Relaxed structures: Co(0001) on YVO4(100) (zircon structure)

The metal film is strained to fit the substrate, and the learned potential PET-MAD placed it. DFT then relaxed the substrate's upper half and the film's two nearest planes, with the rest of the film rigid.

The interface (68 Co, 48 O, 12 V and 12 Y atoms), relaxed in r2SCAN+rVV10:
140
Lattice="6.2718 0 0 0 14.2093 0 0 0 28.2319" pbc="T T F"
O 4.305 0.005 5.5
O 3.535 3.553 5.5
O 4.305 7.109 5.5
O 3.535 10.658 5.5
O 2.007 1.301 6.636
O 5.835 2.253 6.631
O 5.833 4.854 6.63
O 2.008 5.805 6.63
O 2.007 8.405 6.636
O 5.835 9.358 6.631
O 5.833 11.959 6.63
O 2.008 12.909 6.63
V 3.151 0.001 6.69
V 4.69 3.554 6.689
V 3.151 7.105 6.69
V 4.69 10.659 6.689
Y 6.233 0.001 6.82
Y 1.607 3.552 6.821
Y 6.233 7.105 6.82
Y 1.607 10.657 6.821
O 3.634 3.553 8.068
O 4.208 7.101 8.069
O 3.634 10.658 8.068
O 4.208 14.206 8.069
O 0.472 -0.001 9.008
O 1.096 3.552 9.008
O 0.472 7.104 9.008
O 1.096 10.657 9.008
V 1.568 0 10.316
Y 4.704 0 10.316
O 2.658 1.311 10.316
O 5.182 2.241 10.316
V 0 3.552 10.316
Y 3.136 3.552 10.316
O 5.182 4.863 10.316
O 2.658 5.794 10.316
V 1.568 7.105 10.316
Y 4.704 7.105 10.316
O 2.658 8.416 10.316
O 5.182 9.346 10.316
V 0 10.657 10.316
Y 3.136 10.657 10.316
O 5.182 11.968 10.316
O 2.658 12.898 10.316
O 0.485 0.003 11.637
O 1.094 3.545 11.631
O 0.482 7.095 11.632
O 1.083 10.663 11.636
O 3.619 10.667 12.489
O 3.609 3.53 12.585
O 4.265 7.085 12.582
O 4.28 14.201 12.625
Y 1.583 3.545 13.847
O 5.816 4.862 13.844
O 2.035 8.415 13.79
Y 1.599 10.652 13.837
V 4.745 10.657 13.774
O 2.118 1.291 13.911
O 5.851 2.235 13.889
V 4.727 3.538 13.887
O 2.054 5.785 13.878
Y 0.013 7.101 13.852
V 3.138 7.109 13.872
O 5.828 9.327 13.853
O 5.859 11.971 13.876
O 2.117 12.884 13.892
Y 0.102 14.2 13.86
V 3.227 14.194 13.966
O 3.609 10.639 15.037
O 3.584 3.555 15.213
O 4.234 7.149 15.225
O 4.441 0.045 15.268
Co 2.493 3.119 16.895
Co 5.119 6.503 16.884
Co 3.592 10.673 16.94
Co 2.062 0.656 17.044
Co 4.331 1.415 16.973
Co 0.291 2.319 17.016
Co 4.716 3.935 16.951
Co 0.621 4.827 17.016
Co 3.248 8.126 16.952
Co 5.49 9.023 17.042
Co 5.845 11.506 17.041
Co 1.735 12.353 17.033
Co 3.934 13.196 16.957
Co 6.195 13.995 17.04
Co 2.836 5.638 17.077
Co 1.037 7.31 17.073
Co 1.415 9.771 17.094
Co 4.763 0.137 18.939
Co 2.936 1.817 18.921
Co 5.141 2.638 18.934
Co 1.097 3.474 18.944
Co 3.303 4.291 18.921
Co 5.493 5.156 18.918
Co 3.681 6.823 18.916
Co 5.873 7.655 18.944
Co 4.023 9.344 18.909
Co 4.397 11.839 18.919
Co 2.568 13.511 18.949
Co 0.709 0.969 18.969
Co 1.451 5.969 18.988
Co 1.843 8.476 19.001
Co 6.248 10.168 18.984
Co 2.201 11.011 18.959
Co 0.343 12.677 18.976
Co 2.156 0.593 20.999
Co 4.37 1.429 20.999
Co 0.312 2.265 20.999
Co 2.525 3.101 20.999
Co 4.739 3.937 20.999
Co 0.68 4.772 20.999
Co 2.894 5.608 20.999
Co 5.107 6.444 20.999
Co 1.049 7.28 20.999
Co 3.263 8.116 20.999
Co 5.477 8.952 20.999
Co 1.418 9.787 20.999
Co 3.632 10.623 20.999
Co 5.845 11.459 20.999
Co 1.787 12.295 20.999
Co 4.001 13.131 20.999
Co 6.214 13.967 20.999
Co 4.862 0.036 23.003
Co 0.803 0.872 23.003
Co 3.017 1.708 23.003
Co 5.231 2.544 23.003
Co 1.172 3.379 23.003
Co 3.386 4.215 23.003
Co 5.599 5.051 23.003
Co 1.541 5.887 23.003
Co 3.755 6.723 23.003
Co 5.968 7.559 23.003
Co 1.91 8.394 23.003
Co 4.124 9.23 23.003
Co 0.066 10.066 23.003
Co 2.279 10.902 23.003
Co 4.493 11.738 23.003
Co 0.435 12.574 23.003
Co 2.648 13.41 23.003

The substrate's slab alone (48 O, 12 V and 12 Y atoms), relaxed in r2SCAN+rVV10:
72
Lattice="6.2718 0 0 0 14.2093 0 0 0 28.2319" pbc="T T F"
O 4.305 0.005 5.5
O 3.535 3.553 5.5
O 4.305 7.109 5.5
O 3.535 10.658 5.5
O 2.007 1.301 6.636
O 5.835 2.253 6.631
O 5.833 4.854 6.629
O 2.008 5.805 6.63
O 2.007 8.405 6.636
O 5.835 9.358 6.631
O 5.833 11.959 6.629
O 2.008 12.909 6.63
V 3.151 0.001 6.69
V 4.69 3.554 6.689
V 3.151 7.105 6.69
V 4.69 10.659 6.689
Y 6.233 0.001 6.82
Y 1.607 3.552 6.821
Y 6.233 7.105 6.82
Y 1.607 10.657 6.821
O 3.634 3.553 8.068
O 4.208 7.101 8.069
O 3.634 10.658 8.068
O 4.208 14.206 8.069
O 0.472 -0.001 9.008
O 1.096 3.552 9.008
O 0.472 7.104 9.008
O 1.096 10.657 9.008
V 1.568 0 10.317
Y 4.704 0 10.317
O 2.658 1.311 10.317
O 5.182 2.241 10.317
V 0 3.552 10.317
Y 3.136 3.552 10.317
O 5.182 4.863 10.317
O 2.658 5.794 10.317
V 1.568 7.105 10.317
Y 4.704 7.105 10.317
O 2.658 8.416 10.317
O 5.182 9.346 10.317
V 0 10.657 10.317
Y 3.136 10.657 10.317
O 5.182 11.968 10.317
O 2.658 12.898 10.317
O 0.469 0 11.624
O 1.098 3.552 11.625
O 0.469 7.105 11.624
O 1.098 10.656 11.625
O 3.635 3.554 12.564
O 4.204 7.101 12.563
O 3.635 10.658 12.564
O 4.204 14.205 12.563
Y 6.231 -0.001 13.813
Y 1.605 3.552 13.813
Y 6.231 7.104 13.813
Y 1.605 10.656 13.813
V 3.149 -0.001 13.942
V 4.688 3.553 13.945
V 3.149 7.104 13.942
V 4.688 10.657 13.945
O 2.005 1.3 13.994
O 5.831 2.252 14.004
O 5.83 4.854 14.004
O 2.005 5.805 14
O 2.005 8.405 13.994
O 5.831 9.357 14.004
O 5.83 11.958 14.004
O 2.005 12.91 14
O 4.303 0.002 15.132
O 3.529 3.551 15.131
O 4.303 7.107 15.132
O 3.529 10.655 15.131

The strained film alone (68 Co atoms), relaxed in r2SCAN+rVV10:
68
Lattice="6.2718 0 0 0 14.2093 0 0 0 28.2319" pbc="T T F"
Co 2.235 0.791 17.461
Co 4.449 1.627 17.461
Co 0.391 2.463 17.461
Co 2.604 3.299 17.461
Co 4.818 4.135 17.461
Co 0.76 4.971 17.461
Co 2.973 5.806 17.461
Co 5.187 6.642 17.461
Co 1.128 7.478 17.461
Co 3.342 8.314 17.461
Co 5.556 9.15 17.461
Co 1.497 9.986 17.461
Co 3.711 10.821 17.461
Co 5.925 11.657 17.461
Co 1.866 12.493 17.461
Co 4.08 13.329 17.461
Co 0.022 14.165 17.461
Co 4.889 0.293 19.391
Co 0.831 1.129 19.391
Co 3.044 1.964 19.391
Co 5.258 2.8 19.391
Co 1.2 3.636 19.391
Co 3.413 4.472 19.391
Co 5.627 5.308 19.391
Co 1.569 6.144 19.391
Co 3.782 6.979 19.391
Co 5.996 7.815 19.391
Co 1.937 8.651 19.391
Co 4.151 9.487 19.391
Co 0.093 10.323 19.391
Co 2.306 11.159 19.391
Co 4.52 11.995 19.391
Co 0.462 12.83 19.391
Co 2.675 13.666 19.391
Co 2.227 0.79 21.426
Co 4.441 1.626 21.426
Co 0.382 2.462 21.426
Co 2.596 3.297 21.426
Co 4.81 4.133 21.426
Co 0.751 4.969 21.426
Co 2.965 5.805 21.426
Co 5.178 6.641 21.426
Co 1.12 7.477 21.426
Co 3.334 8.312 21.426
Co 5.548 9.148 21.426
Co 1.489 9.984 21.426
Co 3.703 10.82 21.426
Co 5.916 11.656 21.426
Co 1.858 12.492 21.426
Co 4.072 13.328 21.426
Co 0.014 14.163 21.426
Co 4.933 0.233 23.429
Co 0.874 1.069 23.429
Co 3.088 1.904 23.429
Co 5.302 2.74 23.429
Co 1.243 3.576 23.429
Co 3.457 4.412 23.429
Co 5.671 5.248 23.429
Co 1.612 6.084 23.429
Co 3.826 6.919 23.429
Co 6.039 7.755 23.429
Co 1.981 8.591 23.429
Co 4.195 9.427 23.429
Co 0.137 10.263 23.429
Co 2.35 11.099 23.429
Co 4.564 11.934 23.429
Co 0.506 12.77 23.429
Co 2.719 13.606 23.429
